Relaxed crystal structures

KSc(C2O4)2·2H2O (P6222), relaxed in r2SCAN+rVV10:
{"group": "P6_222", "cell": {"a": 8.768, "c": 11.528}, "sites": [["K", "3a", 0, 0, 0], ["Sc", "3c", 0.5, 0, 0], ["H", "12k", 0.0989, 0.3452, 0.1842], ["C", "6j", 0.2084, 0.4168, 0.5], ["C", "6j", 0.309, 0.618, 0.5], ["O", "6h", 0.2295, 0, 0.5], ["O", "12k", 0.0788, 0.3422, 0.5665], ["O", "12k", 0.2416, 0.552, 0.7746]]}

KHCO3 (P21/c), relaxed in r2SCAN+rVV10:
{"group": "P2_1/a", "cell": {"a": 14.801, "b": 5.573, "c": 3.62, "beta": 102.66}, "sites": [["K", "4e", 0.166, 0.0363, 0.2955], ["C", "4e", 0.1182, 0.5266, 0.8603], ["O", "4e", 0.1923, 0.5473, 0.103], ["O", "4e", 0.0816, 0.3297, 0.731], ["O", "4e", 0.0748, 0.7328, 0.7283], ["H", "4e", 0.0139, 0.6948, 0.5461]]}

KAl(CO3)(OH)2 (Cmcm), relaxed in r2SCAN+rVV10:
{"group": "Cmcm", "cell": {"a": 6.126, "b": 11.993, "c": 5.617}, "sites": [["K", "4c", 0, 0.6597, 0.25], ["Al", "4a", 0, 0, 0], ["C", "4c", 0, 0.2113, 0.25], ["O", "4c", 0, 0.3171, 0.25], ["O", "8f", 0, 0.158, 0.0497], ["O", "8g", 0.2044, 0.9872, 0.25], ["H", "8g", 0.2928, 0.9196, 0.25]]}

KB5O6(OH)4·2H2O (Aea2), relaxed in r2SCAN+rVV10:
{"group": "Aea2", "cell": {"a": 10.951, "b": 11.073, "c": 8.824}, "sites": [["K", "4a", 0, 0, 0], ["B", "4a", 0, 0, 0.4043], ["B", "8b", 0.2067, 0.0546, 0.5013], ["B", "8b", 0.1909, 0.9051, 0.3089], ["O", "8b", 0.0836, 0.0695, 0.5021], ["O", "8b", 0.0672, 0.9145, 0.3069], ["O", "8b", 0.262, 0.9732, 0.4048], ["O", "8b", 0.285, 0.1149, 0.5935], ["O", "8b", 0.2485, 0.8258, 0.2153], ["O", "8b", 0.0145, 0.3264, 0.2589], ["H", "8b", 0.251, 0.1853, 0.6459], ["H", "8b", 0.3391, 0.8278, 0.2313], ["H", "8b", 0.9881, 0.2427, 0.2716], ["H", "8b", 0.9764, 0.3566, 0.1656]]}

KB5O6(OH)4 (Aea2), relaxed in r2SCAN+rVV10:
{"group": "Aea2", "cell": {"a": 10.408, "b": 10.745, "c": 9.497}, "sites": [["K", "4a", 0, 0, 0], ["B", "4a", 0, 0, 0.3545], ["B", "8b", 0.2108, 0.0738, 0.44], ["B", "8b", 0.2054, 0.926, 0.2545], ["O", "8b", 0.0819, 0.0773, 0.4445], ["O", "8b", 0.077, 0.919, 0.261], ["O", "8b", 0.2774, 0.9974, 0.3455], ["O", "8b", 0.2907, 0.1403, 0.5254], ["O", "8b", 0.2683, 0.8606, 0.1499], ["H", "8b", 0.2535, 0.2086, 0.5789], ["H", "8b", 0.3593, 0.8769, 0.1457]]}

KH3C2O6 (R-3), relaxed in r2SCAN+rVV10:
{"group": "R-3", "cell": {"a": 6.997, "c": 9.107}, "sites": [["K", "3a", 0, 0, 0], ["C", "6c", 0, 0, 0.3293], ["O", "18f", 0.4761, 0.1581, 0.006], ["H", "9e", 0.5, 0, 0]]}

KB5O7(OH)2·H2O (P21/c), relaxed in r2SCAN+rVV10:
{"group": "P2_1/c", "cell": {"a": 9.416, "b": 7.383, "c": 11.275, "beta": 97.54}, "sites": [["K", "4e", 0.8295, 0.5679, 0.2668], ["B", "4e", 0.7959, 0.0497, 0.2549], ["B", "4e", 0.9319, 0.1917, 0.4344], ["B", "4e", 0.7515, 0.9757, 0.4628], ["B", "4e", 0.8672, 0.9079, 0.0719], ["B", "4e", 0.6703, 0.1133, 0.0499], ["O", "4e", 0.8938, 0.1854, 0.3149], ["O", "4e", 0.7224, 0.95, 0.3426], ["O", "4e", 0.8613, 0.0909, 0.5116], ["O", "4e", 0.042, 0.3019, 0.486], ["O", "4e", 0.6811, 0.8901, 0.5443], ["O", "4e", 0.8798, 0.9226, 0.1919], ["O", "4e", 0.6866, 0.1385, 0.17], ["O", "4e", 0.7642, 0.0021, -0.0023], ["O", "4e", 0.5623, 0.1975, 0.9792], ["O", "4e", 0.5569, 0.4104, 0.2629], ["H", "4e", 0.5929, 0.3075, 0.2199], ["H", "4e", 0.4597, 0.4335, 0.2238], ["H", "4e", 0.5944, 0.8216, 0.5152], ["H", "4e", 0.5569, 0.3428, 0.3929]]}

KB5O7(OH)2 (P21/c), relaxed in r2SCAN+rVV10:
{"group": "P2_1/c", "cell": {"a": 8.689, "b": 7.254, "c": 11.069, "beta": 83.96}, "sites": [["K", "4e", 0.8209, 0.5549, 0.2958], ["B", "4e", 0.7763, 0.0545, 0.2948], ["B", "4e", 0.9287, 0.1906, 0.4512], ["B", "4e", 0.7303, 0.9743, 0.5135], ["B", "4e", 0.8543, 0.9109, 0.0946], ["B", "4e", 0.6482, 0.1289, 0.1126], ["O", "4e", 0.8873, 0.1863, 0.3375], ["O", "4e", 0.6971, 0.951, 0.3977], ["O", "4e", 0.851, 0.0865, 0.5432], ["O", "4e", 0.0484, 0.3012, 0.4826], ["O", "4e", 0.6508, 0.8865, 0.6102], ["O", "4e", 0.8662, 0.9226, 0.2143], ["O", "4e", 0.662, 0.1523, 0.2319], ["O", "4e", 0.7461, 0.0117, 0.0399], ["O", "4e", 0.5393, 0.2168, 0.0532], ["H", "4e", 0.4714, 0.3023, 0.1017], ["H", "4e", 0.5615, 0.8181, 0.589]]}

K2Al2Si3O10·2H2O (Fdd2), relaxed in r2SCAN+rVV10:
{"group": "Fdd2", "cell": {"a": 19.829, "b": 19.744, "c": 6.41}, "sites": [["K", "16b", 0.0788, 0.1704, 0.11], ["Al", "16b", 0.0551, 0.0761, 0.5974], ["Si", "8a", 0, 0, -0.0189], ["Si", "16b", 0.1734, 0.1928, 0.603], ["O", "16b", 0.0226, 0.0653, 0.8475], ["O", "16b", 0.1113, 0.142, 0.5823], ["O", "16b", 0.0945, 0.0002, 0.5245], ["O", "16b", 0.2423, 0.1535, 0.6661], ["O", "16b", 0.1851, 0.2288, 0.3748], ["O", "16b", 0.2329, 0.0138, 0.6021], ["H", "16b", 0.1891, 0.0111, 0.5336], ["H", "16b", 0.233, 0.0594, 0.6603]]}

K2H4Si3B2O12 (Fdd2), relaxed in r2SCAN+rVV10:
{"group": "Fdd2", "cell": {"a": 17.974, "b": 18.302, "c": 6.085}, "sites": [["K", "16b", 0.0877, 0.1542, 0.11], ["B", "16b", 0.054, 0.0793, 0.5989], ["Si", "8a", 0, 0, 0.9586], ["Si", "16b", 0.1698, 0.1993, 0.6179], ["O", "16b", 0.0174, 0.0709, 0.8131], ["O", "16b", 0.1006, 0.1446, 0.6087], ["O", "16b", 0.1001, 0.0141, 0.5428], ["O", "16b", 0.2476, 0.1596, 0.6769], ["O", "16b", 0.1789, 0.2331, 0.3682], ["O", "16b", 0.2525, 0, 0.6302], ["H", "16b", 0.2026, 0.015, 0.5869], ["H", "16b", 0.2663, 0.0359, 0.7399]]}
